Relaxed structures from a DFT study of these cases:
- Al on In's site with added H near the interface of amorphous HfO2 on amorphous In3GaZn2O8
- Al on In's site near the interface of amorphous HfO2 on amorphous In3GaZn2O8

They can include metastable forms and reference structures, such as a clean host or a free molecule. Learned potentials proposed many of the starting structures, and made any amorphous part.

A periodic cell (Ga10HHf40In30O160Zn20, charge +1), relaxed in r2SCAN:
261
Lattice="11 0 0 0 11 0 0 0 26.6804" pbc="T T T"
O 7.926 0.949 -0.002
O 4.352 5.711 0.333
In 1.736 9.224 0.256
O 5.052 0.019 0.523
O 3.484 8.245 0.731
Ga 0.877 4.039 0.792
In 9.659 1.824 0.934
O 10.57 5.389 0.946
Zn 5.118 1.893 1.03
O 0.392 7.81 1.151
O 7.011 5.279 1.438
Zn 6.925 7.377 1.416
O 7.47 9.621 1.458
O 8.87 7.308 1.592
In 9.652 9.363 1.785
In 1.994 0.941 1.867
In 4.889 9.492 1.944
O 0.756 10.238 1.932
O 0.622 2.562 1.987
O 1.954 5.015 2.053
In 3.675 6.496 2.107
Zn 7.256 0.418 2.18
In 8.893 5.251 2.343
O 3.604 2.198 2.37
Ga 0.737 6.449 2.406
O 9.274 0.399 2.452
O 6.412 2.263 2.518
Zn 5.927 4.117 2.478
O 9.151 3.187 2.772
O 5.406 7.597 2.758
O 3.185 10.446 2.959
Zn 3.04 3.797 3.306
O 2.129 7.334 3.287
O 4.598 5.02 3.49
O 5.869 10.687 3.489
Zn 4.388 0.913 3.73
O 10.532 5.889 3.684
In 1.59 9.262 3.711
O 10.282 9.095 3.882
Zn 7.741 2.406 3.959
In 10.959 3.405 4.015
O 7.888 5.626 4.244
In 9.994 0.155 4.444
O 0.665 1.411 4.622
In 5.798 6.581 4.652
In 9.262 7.373 4.668
O 8.064 0.692 4.945
O 1.905 3.897 4.91
O 7.303 8.083 4.912
In 6.684 9.954 5.294
O 3.83 1.559 5.405
O 7.065 3.081 5.665
O 9.797 3.769 5.681
O 3.883 6.959 5.691
O 1.809 9.184 5.763
Ga 8.055 4.658 5.865
In 2.029 2.119 6.225
In 2.627 5.412 6.248
O 4.74 9.756 6.255
H 0.349 0.32 6.384
O 6.235 5.457 6.355
Ga 3.372 8.52 6.523
O 9.897 7.913 6.558
O 10.5 10.888 6.564
Ga 4.302 0.448 6.847
Zn 5.452 3.541 6.817
In 7.648 1.431 6.959
Zn 0.375 9.038 7.052
O 7.459 10.358 7.196
O 3.659 4.025 7.401
O 5.605 1.574 7.455
O 8.715 5.343 7.492
O 1.005 5.601 7.467
In 10.519 4.063 7.709
O 2.729 0.484 7.759
O 0.831 2.361 7.921
Ga 9.082 7.093 7.945
O 9.088 2.317 8.102
Zn 6.385 6.041 8.162
O 2.844 8.15 8.262
In 10.323 0.585 8.62
O 7.479 7.596 8.739
O 6.29 4.059 8.771
O 0.536 9.785 8.87
Zn 1.429 6.764 9.007
In 7.018 9.73 9.101
O 10.361 7.041 9.272
Zn 5.405 1.342 9.444
Zn 2.075 2.01 9.401
In 2.693 9.921 9.43
In 4.276 4.456 9.498
O 4.922 10.413 9.564
O 7.278 1.164 9.721
O 9.073 10.038 9.729
In 7.981 3.36 9.759
O 10.012 4.261 9.809
O 5.241 6.41 9.782
O 3.962 2.464 9.894
O 2.634 5.639 10.193
Ga 10.514 8.802 10.277
O 10.437 1.227 10.55
O 2.291 0.496 10.711
O 1.26 7.935 10.73
Ga 9.769 5.931 10.786
In 6.974 7.082 10.985
In 3.732 7.215 11.048
O 7.967 5.271 11.148
O 6.594 9.112 11.134
O 1.62 2.99 11.194
In 8.537 0.572 11.278
O 9.129 7.678 11.335
O 3.487 9.171 11.539
In 10.578 3.058 11.634
Ga 5.102 10.139 11.564
O 8.464 2.705 11.767
Zn 0.78 0.397 11.885
In 3.55 1.954 11.947
O 4.021 4.091 12.101
In 2.008 4.822 12.1
O 10.806 9.704 12.082
O 5.405 0.9 12.218
O 10.839 5.254 12.18
O 5.359 6.787 12.508
In 1.339 8.348 12.789
Zn 8.027 4.24 12.899
O 8.04 10.681 13.042
In 9.124 8.796 13.116
O 10.78 1.513 13.167
O 2.576 6.6 13.189
Ga 4.956 5.131 13.255
O 2.557 0.985 13.54
O 5.17 9.857 13.649
O 6.374 4.123 13.785
O 1.199 3.933 13.948
O 10.698 7.515 13.883
Zn 5.847 8.054 13.972
O 7.698 7.695 14.06
Hf 6.341 0.417 14.216
Zn 3.354 10.379 14.339
O 9.184 4.599 14.409
Hf 10.96 5.6 14.387
Zn 9.764 0.719 14.704
Hf 1.158 2.044 14.698
O 2.227 8.776 14.682
O 4.306 5.311 15.001
O 5.188 1.935 15.077
O 8.059 0.436 15.399
Hf 3.129 6.997 15.354
O 0.469 10.95 15.384
Zn 8.27 6.718 15.562
O 10.415 2.432 15.677
O 4.89 7.985 15.667
Hf 5.807 3.904 15.759
O 1.476 5.919 15.838
O 2.453 2.391 16.219
O 5.83 10.758 16.163
O 9.985 5.96 16.262
O 3.098 10.734 16.288
O 7.47 2.807 16.374
Hf 9.235 3.876 16.434
O 6.948 5.448 16.384
Hf 1.351 9.742 16.668
Hf 4.333 1.213 16.84
O 7.639 7.948 17.046
Hf 5.81 8.939 17.198
Hf 7.787 0.926 17.325
O 4.654 3.412 17.34
O 2.507 7.832 17.294
O 10.8 8.293 17.375
O 0.132 4.119 17.594
Hf 0.641 6.421 17.662
O 9.483 10.688 17.659
Hf 2.014 3.321 17.911
O 8.618 4.649 18.227
O 5.938 1.276 18.306
O 9.232 2.081 18.257
Hf 9.04 8.811 18.332
Hf 7.068 6.024 18.351
O 5.302 7.386 18.419
O 4.49 9.902 18.526
O 7.225 10.034 18.518
O 1.288 10.671 18.475
O 3.357 1.883 18.671
O 2.187 5.185 18.72
O 0.886 2.139 19.124
Hf 10.482 0.563 19.232
Hf 3.592 8.146 19.346
Hf 5.238 2.998 19.431
Hf 10.05 3.677 19.433
O 5.978 4.818 19.359
O 10.678 5.87 19.51
O 8.344 7.19 19.491
O 1.478 7.715 19.736
O 10.011 9.483 20
Hf 5.911 10.701 20.039
Hf 2.505 0.663 20.08
O 6.825 2.421 20.5
Hf 1.53 5.776 20.641
O 4.519 1.035 20.722
O 9.822 1.94 20.716
O 8.723 4.497 20.748
O 3.624 6.588 20.655
O 2.724 9.697 20.728
O 5.101 9.04 20.912
O 0.641 0.181 21.005
O 0.494 3.987 21.042
O 4.285 3.682 21.131
Hf 9.301 6.347 21.135
Hf 0.708 9.069 21.188
O 7.342 10.659 21.395
O 2.306 1.916 21.713
O 0.107 6.974 21.89
Hf 7.497 3.457 21.986
Hf 0.325 2.138 22.072
O 8.034 7.609 22.096
Hf 4.409 5.484 22.194
O 6.425 5.183 22.388
O 2.273 5.625 22.534
Hf 4.157 2.141 22.637
Hf 3.919 9.117 22.576
Hf 8.213 9.522 22.67
O 1.972 8.552 22.82
O 10.228 9.396 22.801
O 4.209 0.018 23.108
O 8.878 5.366 23.101
O 6.198 2.344 23.263
O 8.897 2.604 23.295
O 4.813 7.35 23.275
O 4.045 4.049 23.614
O 0.619 0.661 23.721
O 0.446 3.238 23.821
Hf 7.275 6.569 23.798
Hf 1.366 6.853 23.82
O 7.29 8.627 24.276
O 8.625 10.909 24.279
Hf 9.739 4.195 24.545
O 3.229 1.829 24.555
Hf 7.525 1.705 24.695
Hf 10.528 10.236 24.685
O 6.153 0.166 24.933
O 10.95 5.893 24.913
O 3.76 9.181 24.857
O 5.778 5.782 25.007
O 2.817 6.284 25.057
Hf 4.149 0.102 25.24
O 0.605 8.485 25.243
Hf 1.192 1.892 25.251
O 8.096 3.484 25.539
O 8.418 6.247 25.514
Hf 3.883 4.29 25.585
Hf 4.499 7.362 25.581
Hf 7.315 9.859 26.064
O 10.863 0.564 26.2
O 10.651 3.127 26.229
O 9.32 9.125 26.214
O 5.354 3.124 26.283
O 2.216 3.465 26.33
Zn 6.795 4.684 26.304
Hf 10.049 7.089 26.353
O 2.397 0.277 26.479
O 6.04 8.289 26.572

A periodic cell (Ga10HHf40In30O160Zn20, charge +1), relaxed in r2SCAN:
261
Lattice="11 0 0 0 11 0 0 0 26.6804" pbc="T T T"
O 7.901 0.967 -0.002
O 4.314 5.746 0.34
In 1.716 9.265 0.269
O 5.042 0.019 0.536
Ga 0.833 4.098 0.729
O 3.458 8.266 0.746
In 9.618 1.84 0.942
O 10.508 5.407 0.916
Zn 5.018 1.887 1.068
O 0.393 7.794 1.128
O 6.965 5.322 1.431
Zn 6.902 7.427 1.439
O 7.424 9.638 1.474
O 8.853 7.343 1.627
In 9.618 9.396 1.808
O 0.543 2.644 1.897
O 0.702 10.208 1.927
In 1.836 0.967 2.018
O 1.916 5.029 2.044
In 4.841 9.509 1.97
In 3.642 6.509 2.125
Zn 7.209 0.439 2.188
In 8.847 5.266 2.312
O 3.523 2.181 2.41
Zn 5.886 4.116 2.424
Ga 0.714 6.465 2.398
O 9.225 0.413 2.486
O 6.348 2.264 2.549
O 9.074 3.201 2.744
O 5.369 7.608 2.776
O 3.126 10.43 2.969
Zn 2.994 3.801 3.326
O 2.091 7.336 3.316
O 4.569 5.005 3.48
O 5.812 10.714 3.521
O 10.519 5.856 3.667
Zn 4.301 0.904 3.762
In 1.559 9.257 3.75
In 10.925 3.476 3.905
O 10.288 9.091 3.919
Zn 7.704 2.398 3.975
O 0.679 1.336 4.155
O 7.899 5.602 4.244
In 9.975 0.155 4.517
In 5.79 6.555 4.649
In 9.246 7.359 4.652
O 7.296 8.078 4.847
O 1.841 3.767 4.919
O 8.034 0.692 4.979
In 6.686 9.938 5.279
O 3.534 1.374 5.437
O 9.822 3.661 5.645
O 7.062 3.076 5.712
O 3.853 6.856 5.671
O 1.885 9.23 5.83
Ga 8.091 4.635 5.862
In 1.565 1.69 6.03
In 2.623 5.249 6.244
O 4.762 9.668 6.265
O 6.315 5.5 6.369
O 10.806 0.149 6.475
O 9.867 7.951 6.543
Ga 3.411 8.391 6.552
Ga 4.301 0.38 6.78
Zn 5.504 3.586 6.876
Zn 0.256 9.204 6.928
In 7.627 1.412 7.01
H 2.233 10.478 7.104
O 7.447 10.336 7.195
O 5.531 1.542 7.412
O 8.815 5.325 7.45
O 3.81 4.181 7.511
O 1.015 5.565 7.456
O 2.693 0.108 7.708
In 10.568 4.025 7.683
O 0.945 2.344 7.917
Ga 9.14 7.067 7.943
O 9.12 2.329 8.077
Zn 6.371 6.057 8.18
O 2.915 8.07 8.3
In 10.394 0.601 8.523
O 6.337 4.063 8.794
O 7.533 7.556 8.752
O 0.522 9.755 8.821
Zn 1.486 6.733 8.975
In 7.025 9.677 9.09
O 10.424 7.029 9.276
Zn 5.396 1.297 9.426
Zn 2.041 2.082 9.474
In 4.322 4.456 9.57
In 2.642 9.733 9.603
O 4.94 10.373 9.59
O 7.282 1.189 9.653
In 8.03 3.36 9.744
O 9.075 10.04 9.696
O 10.061 4.248 9.802
O 5.283 6.411 9.835
O 3.962 2.437 9.878
O 2.645 5.64 10.237
Ga 10.514 8.812 10.236
O 10.463 1.231 10.486
O 2.3 0.476 10.669
O 1.359 8.045 10.689
Ga 9.811 5.919 10.779
In 7.022 7.066 11.011
In 3.775 7.176 11.13
In 8.553 0.561 11.213
O 1.643 2.967 11.235
O 8.018 5.259 11.16
O 6.654 9.1 11.151
O 9.175 7.673 11.322
In 10.586 3.046 11.628
O 3.558 9.15 11.616
Ga 5.164 10.129 11.574
O 8.48 2.683 11.748
Zn 0.782 0.4 11.847
In 3.587 1.923 11.944
O 4.065 4.081 12.079
In 2.035 4.802 12.13
O 10.822 9.702 12.053
O 5.447 0.898 12.209
O 10.875 5.248 12.176
O 5.415 6.768 12.545
In 1.35 8.354 12.788
Zn 8.049 4.212 12.897
O 8.087 10.715 13.02
O 10.809 1.509 13.146
In 9.142 8.812 13.096
O 2.61 6.608 13.167
Ga 4.994 5.106 13.264
O 2.589 0.974 13.533
O 5.224 9.866 13.668
O 6.398 4.086 13.789
O 10.717 7.512 13.863
O 1.219 3.929 13.96
Zn 5.884 8.055 13.996
O 7.736 7.7 14.053
Hf 6.374 0.435 14.223
Zn 3.39 10.369 14.337
O 9.205 4.581 14.402
Hf 10.97 5.596 14.386
Zn 9.777 0.714 14.673
Hf 1.178 2.025 14.697
O 2.249 8.771 14.672
O 4.317 5.303 14.994
O 5.191 1.931 15.079
O 8.083 0.427 15.397
Hf 3.146 7.002 15.358
O 0.486 10.944 15.369
Zn 8.284 6.725 15.568
O 10.432 2.422 15.663
O 4.904 7.989 15.672
Hf 5.818 3.9 15.769
O 1.486 5.927 15.828
O 2.461 2.384 16.222
O 5.86 10.775 16.178
O 9.993 5.958 16.252
O 3.115 10.729 16.282
O 7.481 2.801 16.366
Hf 9.251 3.864 16.431
O 6.948 5.456 16.375
Hf 1.364 9.743 16.671
Hf 4.343 1.211 16.849
O 7.644 7.953 17.044
Hf 5.817 8.948 17.209
Hf 7.792 0.921 17.324
O 4.661 3.409 17.341
O 2.513 7.839 17.286
O 10.805 8.296 17.371
O 0.137 4.12 17.588
Hf 0.647 6.424 17.659
O 9.486 10.692 17.659
Hf 2.019 3.323 17.911
O 9.239 2.089 18.246
O 8.621 4.654 18.214
O 5.947 1.283 18.319
Hf 7.073 6.029 18.346
Hf 9.046 8.816 18.334
O 5.307 7.399 18.427
O 4.492 9.917 18.526
O 7.23 10.036 18.525
O 1.293 10.678 18.47
O 3.362 1.887 18.674
O 2.186 5.191 18.715
O 0.893 2.144 19.122
Hf 10.485 0.573 19.231
O 5.977 4.825 19.347
Hf 5.238 3.007 19.442
Hf 10.047 3.688 19.434
Hf 3.599 8.158 19.363
O 10.675 5.881 19.503
O 8.341 7.198 19.491
O 1.482 7.727 19.736
O 10.012 9.492 19.998
Hf 5.907 10.714 20.043
Hf 2.504 0.675 20.087
O 6.823 2.443 20.51
Hf 1.524 5.788 20.639
O 4.517 1.045 20.732
O 9.825 1.951 20.708
O 8.717 4.51 20.742
O 3.621 6.591 20.654
O 2.72 9.71 20.733
O 5.09 9.053 20.917
O 0.639 0.19 21.006
O 0.49 3.999 21.035
O 4.28 3.696 21.137
Hf 9.288 6.36 21.142
Hf 0.702 9.081 21.191
O 7.339 10.678 21.395
O 2.3 1.928 21.716
O 0.096 6.99 21.883
Hf 7.485 3.488 21.997
Hf 0.32 2.151 22.078
O 8.023 7.625 22.098
Hf 4.392 5.499 22.208
O 6.405 5.208 22.389
O 2.256 5.645 22.535
Hf 3.906 9.138 22.59
Hf 4.146 2.154 22.651
Hf 8.203 9.537 22.671
O 1.96 8.569 22.824
O 10.217 9.414 22.803
O 4.189 0.035 23.124
O 8.847 5.38 23.097
O 6.185 2.364 23.266
O 8.887 2.615 23.286
O 4.802 7.373 23.281
O 4.03 4.059 23.62
O 0.604 0.678 23.733
O 0.437 3.256 23.81
Hf 7.245 6.596 23.804
Hf 1.346 6.873 23.822
O 7.265 8.656 24.272
O 8.604 10.925 24.278
Hf 9.726 4.201 24.534
O 3.213 1.846 24.568
Hf 7.511 1.714 24.691
Hf 10.506 10.255 24.694
O 6.123 0.195 24.944
O 10.919 5.918 24.904
O 3.728 9.201 24.872
O 5.742 5.795 25.009
O 2.794 6.306 25.053
O 0.579 8.508 25.246
Hf 4.115 0.121 25.268
Hf 1.174 1.9 25.273
O 8.053 3.51 25.511
O 8.383 6.287 25.515
Hf 3.865 4.321 25.59
Hf 4.471 7.385 25.6
Hf 7.281 9.882 26.073
O 10.833 0.575 26.211
O 10.601 3.135 26.19
O 9.288 9.15 26.228
O 2.171 3.525 26.287
Zn 6.773 4.708 26.299
Hf 10.026 7.121 26.346
O 5.301 3.161 26.362
O 2.372 0.323 26.519
O 6.025 8.299 26.566

A periodic cell (Ga10HHf40In30O160Zn20, charge -1), relaxed in r2SCAN:
261
Lattice="11 0 0 0 11 0 0 0 26.6804" pbc="T T T"
O 4.353 5.7 0.313
In 1.745 9.193 0.284
O 5.105 10.987 0.471
O 3.506 8.212 0.688
Ga 0.831 4.033 0.76
O 10.497 5.353 0.891
In 9.674 1.8 0.975
Zn 5.144 1.838 1.086
O 0.414 7.728 1.101
O 6.978 5.257 1.425
Zn 6.898 7.334 1.391
O 8.841 7.319 1.535
O 7.41 9.667 1.491
In 1.947 0.883 1.845
O 0.62 2.502 1.847
In 9.639 9.373 1.796
In 4.936 9.473 1.92
O 0.711 10.175 1.851
O 1.929 5.022 1.992
In 3.677 6.468 2.095
In 8.865 5.273 2.308
Zn 7.269 0.367 2.426
O 3.59 2.136 2.397
Ga 0.758 6.457 2.404
O 9.266 0.394 2.492
O 6.479 2.242 2.519
Zn 5.936 4.071 2.504
O 5.406 7.572 2.748
O 9.184 3.244 2.788
O 3.19 10.349 2.818
Zn 3.013 3.747 3.313
O 2.148 7.349 3.267
O 4.599 4.994 3.471
O 10.515 5.907 3.647
O 5.787 10.673 3.593
Zn 4.211 0.798 3.795
O 10.155 9.023 3.858
In 1.638 9.226 3.862
Zn 7.836 2.425 3.977
In 10.933 3.7 4.092
O 7.878 5.642 4.239
In 10.048 0.099 4.527
H 1.113 10.773 4.495
O 0.326 1.745 4.552
In 5.761 6.551 4.669
In 9.189 7.376 4.698
O 1.889 4.075 4.806
O 8.064 0.654 4.946
O 7.22 8.062 4.996
O 3.42 1.343 5.42
In 6.641 9.939 5.381
O 7.088 3.082 5.663
O 9.774 3.976 5.775
O 3.953 6.858 5.819
Ga 8.034 4.701 5.919
O 1.863 8.781 5.968
In 1.46 1.339 6.244
In 2.619 5.296 6.29
O 6.277 5.439 6.372
O 4.719 9.719 6.38
O 10.7 0 6.604
O 9.848 7.94 6.579
Ga 3.465 8.371 6.73
Ga 4.194 0.441 6.838
In 7.64 1.435 6.942
Zn 5.474 3.559 6.858
Zn 0.323 9.143 7.024
O 7.469 10.376 7.247
O 5.545 1.55 7.37
O 3.789 4.16 7.53
O 1.012 5.581 7.539
O 8.631 5.371 7.628
O 2.672 0.365 7.84
In 10.525 4.064 7.76
O 0.817 2.352 7.987
Ga 9.068 7.131 7.982
O 9.061 2.327 8.111
Zn 6.498 5.974 8.193
In 10.316 0.569 8.6
O 3.07 8.079 8.563
O 6.321 3.967 8.811
O 7.476 7.64 8.793
O 0.538 9.727 8.937
Zn 1.378 6.704 9.068
In 7.015 9.75 9.148
O 10.341 7.036 9.312
Zn 5.403 1.341 9.388
Zn 2.069 2.073 9.421
In 2.645 9.976 9.479
In 4.333 4.429 9.567
O 4.896 10.426 9.629
O 7.26 1.13 9.74
In 8.017 3.338 9.784
O 5.358 6.334 9.785
O 9.075 10.031 9.775
O 3.967 2.434 9.917
O 10.031 4.254 9.857
O 2.689 5.645 10.225
Ga 10.513 8.785 10.317
O 10.431 1.238 10.543
In 3.784 7.374 10.642
O 2.278 0.536 10.767
Ga 9.774 5.932 10.824
O 1.234 7.848 10.792
In 6.989 7.089 11.049
O 1.637 3.027 11.215
O 7.98 5.275 11.186
O 6.551 9.103 11.167
In 8.55 0.571 11.29
O 9.13 7.682 11.383
O 3.45 9.153 11.595
Ga 5.073 10.15 11.601
In 10.601 3.064 11.666
O 8.477 2.698 11.798
Zn 0.747 0.39 11.885
In 3.547 1.958 11.972
O 4.036 4.082 12.12
In 2.039 4.867 12.102
O 10.827 9.691 12.107
O 10.857 5.265 12.206
O 5.404 0.908 12.262
O 5.247 6.826 12.474
In 1.377 8.34 12.814
Zn 8.084 4.255 12.929
O 8.041 10.675 13.052
O 10.781 1.504 13.182
Ga 4.979 5.163 13.228
In 9.133 8.802 13.157
O 2.254 6.482 13.47
O 2.583 0.993 13.582
O 5.164 9.859 13.667
O 6.404 4.171 13.774
O 1.205 3.9 13.956
O 10.686 7.57 13.958
O 7.665 7.67 14.029
Zn 5.806 8.036 13.955
Hf 6.343 0.419 14.217
O 9.259 4.635 14.413
Hf 0.074 5.652 14.406
Zn 3.364 10.379 14.371
Zn 9.771 0.716 14.725
Hf 1.17 2.042 14.706
O 2.251 8.778 14.723
O 4.329 5.322 14.987
O 5.21 1.957 15.075
O 8.059 0.436 15.406
Hf 3.114 6.965 15.399
O 0.466 10.933 15.389
Zn 8.305 6.723 15.534
O 10.422 2.415 15.703
Hf 5.83 3.923 15.742
O 4.882 7.982 15.673
O 1.524 5.833 15.968
O 2.465 2.413 16.225
O 5.817 10.769 16.16
O 10.025 5.99 16.271
O 3.095 10.763 16.312
O 7.5 2.828 16.355
Hf 9.27 3.901 16.415
O 6.965 5.469 16.368
Hf 1.359 9.743 16.672
Hf 4.338 1.245 16.835
O 7.647 7.963 17.026
Hf 5.809 8.944 17.187
Hf 7.791 0.949 17.325
O 4.682 3.43 17.329
O 2.507 7.844 17.325
O 10.803 8.314 17.387
O 0.117 4.113 17.616
Hf 0.635 6.444 17.712
O 9.483 10.702 17.654
Hf 2.001 3.338 17.914
O 8.621 4.658 18.207
O 5.941 1.293 18.299
O 9.221 2.081 18.278
Hf 7.082 6.035 18.336
Hf 9.034 8.828 18.326
O 5.307 7.397 18.417
O 4.495 9.905 18.525
O 7.225 10.047 18.51
O 1.289 10.678 18.478
O 3.361 1.911 18.669
O 2.187 5.179 18.755
O 0.889 2.138 19.123
Hf 10.481 0.567 19.236
O 5.978 4.839 19.342
Hf 3.591 8.153 19.348
Hf 5.242 3.019 19.427
Hf 10.036 3.679 19.438
O 10.67 5.87 19.521
O 8.349 7.202 19.479
O 1.466 7.712 19.737
O 10.007 9.495 19.995
Hf 5.908 10.707 20.034
Hf 2.505 0.676 20.074
O 6.829 2.449 20.49
O 4.522 1.045 20.71
O 9.822 1.939 20.715
O 8.701 4.511 20.723
Hf 1.524 5.775 20.661
O 3.62 6.603 20.661
O 2.724 9.703 20.717
O 5.105 9.049 20.91
O 0.644 0.182 21.003
O 0.479 3.992 21.042
O 4.282 3.697 21.121
Hf 9.293 6.352 21.144
Hf 0.705 9.076 21.19
O 7.344 10.667 21.384
O 2.303 1.927 21.701
O 0.103 6.976 21.891
Hf 7.496 3.476 21.992
Hf 0.318 2.139 22.081
O 8.028 7.618 22.084
Hf 4.409 5.497 22.201
O 6.419 5.195 22.377
O 2.27 5.63 22.541
Hf 4.157 2.153 22.633
Hf 3.921 9.123 22.577
Hf 8.216 9.53 22.666
O 1.974 8.559 22.811
O 10.234 9.39 22.788
O 4.195 0.031 23.09
O 8.867 5.369 23.07
O 6.198 2.349 23.235
O 8.919 2.607 23.263
O 4.825 7.354 23.258
O 4.053 4.055 23.608
O 0.616 0.666 23.706
O 0.449 3.25 23.804
Hf 7.269 6.584 23.799
Hf 1.359 6.867 23.83
O 8.645 10.916 24.237
O 7.29 8.645 24.268
O 3.231 1.845 24.541
Hf 9.73 4.204 24.542
Hf 7.55 1.694 24.666
Hf 10.53 10.237 24.691
O 3.791 9.187 24.827
O 6.161 0.178 24.888
O 10.941 5.898 24.893
O 5.774 5.782 24.995
O 2.817 6.299 25.043
Hf 4.151 0.114 25.228
Hf 1.176 1.894 25.25
O 0.6 8.488 25.234
O 8.032 3.515 25.454
O 8.415 6.245 25.477
Hf 3.866 4.281 25.583
Hf 4.503 7.364 25.579
Hf 7.295 9.908 26.092
O 10.866 0.561 26.176
O 10.588 3.107 26.174
O 9.299 9.144 26.218
O 5.297 3.105 26.334
O 2.166 3.508 26.265
Zn 6.741 4.647 26.303
Hf 10.034 7.095 26.345
O 2.41 0.269 26.447
O 7.973 0.96 26.608
O 6.058 8.282 26.56
